Relaxed structures from a DFT study of HNMe2 adsorbed on bare β-Si3N4(0001)

They can include metastable forms and reference structures, such as a clean host or a free molecule. Learned potentials proposed many of the starting structures, and made any amorphous part.

A slab (C2H25N61Si45), relaxed in r2SCAN+rVV10 with the first 60 atoms held:
133
Lattice="13.1581 0 0 -6.5791 11.3953 0 0 0 28" pbc="T T F"
H 10.907 0.976 5
H 6.859 1.361 5
H 1.971 1.461 5
H 4.328 4.775 5
H 0.28 5.159 5
H 8.55 5.26 5
H -2.251 8.573 5
H 6.859 8.957 5
H 1.971 9.058 5
H 4.546 1.866 5.36
H -0.657 2.727 5.36
H 9.268 3.005 5.359
H -2.033 5.664 5.36
H 5.922 6.525 5.36
H 2.689 6.803 5.359
H 4.546 9.463 5.36
H -0.657 10.323 5.36
H -3.89 10.602 5.359
N 8.772 0 6.197
Si 10.487 0.212 6.197
Si 7.731 1.379 6.197
Si 1.52 2.207 6.197
N -0.203 2.392 6.197
N 4.609 2.426 6.197
N 8.752 2.779 6.197
N 2.193 3.798 6.197
Si 3.908 4.011 6.197
Si 1.152 5.177 6.197
Si 8.099 6.006 6.197
N -1.97 6.225 6.197
N 6.376 6.191 6.197
N 2.173 6.577 6.197
N -4.386 7.597 6.197
Si -2.672 7.809 6.197
Si 7.731 8.975 6.197
Si 1.52 9.804 6.197
N -0.203 9.989 6.197
N 4.609 10.023 6.197
N -4.406 10.375 6.197
N 4.386 0 7.649
N 10.985 1.02 7.649
N 1.97 1.372 7.649
N 6.782 1.406 7.649
Si 5.059 1.591 7.649
Si -1.152 2.42 7.649
Si 9.251 3.586 7.649
N -2.193 3.799 7.649
N 4.406 4.818 7.649
N 0.203 5.205 7.649
N 8.549 5.171 7.649
Si -1.52 5.389 7.649
Si 5.427 6.218 7.649
Si 2.672 7.384 7.649
N 4.386 7.597 7.649
N -2.173 8.617 7.649
N 1.97 8.969 7.649
N 6.782 9.003 7.649
Si 5.059 9.188 7.649
Si -1.152 10.017 7.649
Si -3.908 11.183 7.649
N 8.769 0.001 9.115
Si 10.498 0.185 9.069
Si 7.744 1.405 9.073
Si 1.488 2.212 9.069
N -0.237 2.356 9.114
N 4.65 2.418 9.111
N 8.732 2.824 9.116
N 2.181 3.8 9.124
Si 3.911 3.987 9.071
Si 1.155 5.215 9.119
Si 8.063 6.005 9.071
N -1.939 6.215 9.109
N 6.346 6.155 9.113
N 2.159 6.621 9.11
N 8.77 7.597 9.122
Si -2.662 7.784 9.065
Si 7.747 9.006 9.072
Si 1.492 9.801 9.071
N -0.234 9.95 9.117
N 4.657 10.02 9.111
N -4.415 10.418 9.116
N 10.892 1.029 10.545
N 6.815 1.323 10.549
N 2.021 1.441 10.54
N 4.316 4.834 10.533
N -2.261 8.622 10.543
N 6.816 8.934 10.542
N 2.041 9.038 10.533
N 4.392 0 10.603
Si 5.077 1.59 10.639
Si -1.175 2.4 10.63
Si 9.242 3.611 10.637
N 10.958 3.793 10.594
N 0.227 5.164 10.597
N 8.591 5.24 10.55
Si -1.497 5.368 10.605
Si 5.394 6.202 10.63
Si 2.683 7.387 10.637
N 4.397 7.602 10.571
Si 5.08 9.174 10.629
Si -1.171 10.001 10.639
Si -3.905 11.216 10.638
Si 7.959 1.461 11.79
Si 1.345 2.391 11.772
Si 3.832 3.788 11.777
Si 7.886 6.157 11.789
Si -2.755 7.579 11.773
Si -5.219 9.079 11.794
Si 1.342 9.937 11.779
Si 3.87 11.359 11.786
N -0.241 2.357 12.026
N 4.635 2.421 12.028
N 8.762 2.822 12.046
Si 1.233 5.329 12.022
N -2.009 6.179 12.018
N 6.31 6.176 12.046
N 2.185 6.64 12.022
N -0.24 9.933 12.044
N 4.655 9.99 12.042
N -4.386 10.421 12.045
N 2.181 3.815 12.262
N 8.743 7.603 12.265
N 2.191 11.386 12.258
H -0.847 5.5 13.13
N 0.121 5.429 13.537
H 0.131 7.544 13.532
H -0.126 3.393 14.018
C 0.306 6.735 14.236
C 0.165 4.313 14.518
H 1.324 6.804 14.611
H 1.173 4.228 14.921
H -0.411 6.784 15.056
H -0.533 4.536 15.325
